Relaxed structures: P4/nmm AgLaOS(001) on P43212 Cu2S(101)

3 cells of AgLaOS(001) on 1 of Cu2S(101), with [100] along [010]; the film is strained by −2.1% and −2.9% in the plane and +3.0% along its normal. The learned potential PET-MAD placed the film on the substrate, for up to three pairs of terminations. DFT then relaxed up to 6 Å on each side of the interface, with the rest of the substrate held and the rest of the film rigid, and the same atoms of each slab alone.

The interface (12 Ag, 48 Cu, 12 La, 12 O and 36 S atoms), relaxed in r2SCAN+rVV10:
120
Lattice="3.9683 0 0 0 11.8035 0 0 0 53.76" pbc="T T F"
S 2.312 8.39 6.551
Cu 0.335 9.281 6.939
S 0.281 11.798 7.538
Cu 2.308 10.469 7.725
Cu 2.368 1.155 7.85
Cu 3.381 7.188 7.992
S 1.907 3.257 8.323
Cu 3.878 4.151 8.816
Cu 1.49 8.325 9.088
Cu 0.446 1.541 9.388
Cu 0.301 10.56 9.477
S 0.519 6.276 9.593
Cu 2.539 5.673 10.446
Cu 2.267 3.015 10.546
S 2.293 9.864 10.544
Cu 3.635 7.995 10.947
Cu 1.633 0.177 11.245
S 3.648 1.327 11.49
S 1.974 4.513 12.315
Cu 0.005 5.604 12.628
Cu 1.332 9.548 12.629
Cu 0.652 2.766 12.943
S 0.01 7.798 13.249
Cu 3.963 11.735 13.268
Cu 1.979 7.152 14.182
S 1.994 11.089 14.202
Cu 2.636 4.317 14.508
Cu 1.99 1.479 14.823
Cu 3.316 9.338 14.822
S 3.958 2.57 15.136
S 1.974 5.847 16.052
Cu 0.005 6.938 16.366
Cu 1.332 10.882 16.366
Cu 0.652 4.1 16.681
Cu 3.963 1.265 17.006
S 0.01 9.132 16.986
S 1.994 0.62 17.939
Cu 1.979 8.486 17.92
Cu 2.636 5.651 18.245
Cu 1.99 2.813 18.56
Cu 3.316 10.672 18.559
S 3.958 3.904 18.874
S 1.974 7.182 19.789
Cu 1.332 0.413 20.104
Cu 0.005 8.272 20.103
Cu 0.652 5.434 20.418
Cu 3.963 2.599 20.743
S 0.01 10.466 20.724
S 1.994 1.954 21.677
Cu 1.979 9.82 21.657
Cu 2.636 6.985 21.982
Cu 3.316 0.203 22.297
Cu 1.99 4.147 22.297
S 3.958 5.238 22.611
S 1.679 8.39 23.478
Cu 3.638 9.503 23.759
Cu 1.859 1.852 23.991
S 0.387 11.72 24.228
Cu 0.569 4.036 24.509
Cu 0.429 6.613 24.46
Cu 2.38 11.355 25.23
S 2.529 3.514 25.435
Cu 2.465 7.858 25.51
Cu 3.962 1.501 25.754
Cu 1.786 5.46 26.41
S 3.838 6.535 26.835
S 2.301 9.79 26.894
Cu 0.376 8.732 27.132
Cu 2.008 2.265 27.227
Cu 1.184 11.574 27.472
S 0.08 1.577 28.087
Ag 2.803 5.994 29.142
Ag 0.796 3.774 29.212
Ag 2.488 9.739 29.353
Cu 0.483 0.134 29.837
S 2.7 4.019 30.794
S 2.603 7.837 30.89
S 2.465 11.794 30.893
La 0.61 2.008 32.514
La 0.628 5.954 32.469
La 0.596 9.82 32.5
O 0.6 0.032 33.769
O 2.593 2 33.751
O 0.615 3.957 33.763
O 2.603 5.921 33.769
O 0.61 7.887 33.795
O 2.586 9.854 33.784
La 2.593 0.024 35.045
La 2.593 3.958 35.045
La 2.593 7.893 35.045
S 0.609 1.992 36.616
S 0.609 5.927 36.616
S 0.609 9.861 36.616
Ag 0.609 0.026 38.408
Ag 2.593 1.993 38.402
Ag 0.609 3.96 38.408
Ag 2.593 5.927 38.402
Ag 0.609 7.895 38.408
Ag 2.593 9.862 38.402
S 2.593 0.024 40.195
S 2.593 3.959 40.195
S 2.593 7.893 40.195
La 0.609 1.991 41.771
La 0.609 5.925 41.771
La 0.609 9.86 41.771
O 2.593 1.99 43.041
O 2.593 5.925 43.041
O 2.593 9.859 43.041
O 0.608 0.023 43.072
O 0.608 3.958 43.072
O 0.608 7.892 43.072
La 2.591 0.023 44.312
La 2.591 3.957 44.312
La 2.591 7.892 44.312
S 0.601 1.989 45.959
S 0.601 5.924 45.959
S 0.601 9.858 45.959
Ag 0.621 0.024 47.28
Ag 0.621 3.958 47.28
Ag 0.621 7.893 47.28

The strained slab of P4/nmm AgLaOS(001) alone (12 Ag, 12 La, 12 O and 12 S atoms), relaxed in r2SCAN+rVV10:
48
Lattice="3.9683 0 0 0 11.8035 0 0 0 32" pbc="T T F"
Ag 2.611 1.982 7.137
Ag 2.611 5.916 7.137
Ag 2.611 9.851 7.137
S 2.602 0.015 8.451
S 2.602 3.949 8.451
S 2.602 7.883 8.451
La 0.619 1.981 10.085
La 0.619 5.915 10.085
La 0.619 9.85 10.085
O 2.604 1.981 11.344
O 2.604 5.916 11.344
O 2.604 9.85 11.344
O 0.62 0.014 11.373
O 0.62 3.949 11.373
O 0.62 7.883 11.373
La 2.604 0.014 12.637
La 2.604 3.948 12.637
La 2.604 7.883 12.637
S 0.62 1.982 14.208
S 0.62 5.917 14.208
S 0.62 9.851 14.208
Ag 0.62 0.016 15.999
Ag 2.604 1.983 15.994
Ag 0.62 3.95 15.999
Ag 2.604 5.918 15.994
Ag 0.62 7.885 15.999
Ag 2.604 9.852 15.994
S 2.603 0.014 17.787
S 2.603 3.949 17.787
S 2.603 7.883 17.787
La 0.62 1.981 19.363
La 0.62 5.916 19.363
La 0.62 9.85 19.363
O 2.604 1.981 20.633
O 2.604 5.915 20.633
O 2.604 9.85 20.633
O 0.619 0.013 20.663
O 0.619 3.948 20.663
O 0.619 7.882 20.663
La 2.602 0.013 21.904
La 2.602 3.947 21.904
La 2.602 7.882 21.904
S 0.611 1.98 23.551
S 0.611 5.914 23.551
S 0.611 9.849 23.551
Ag 0.632 0.014 24.871
Ag 0.632 3.948 24.871
Ag 0.632 7.883 24.871
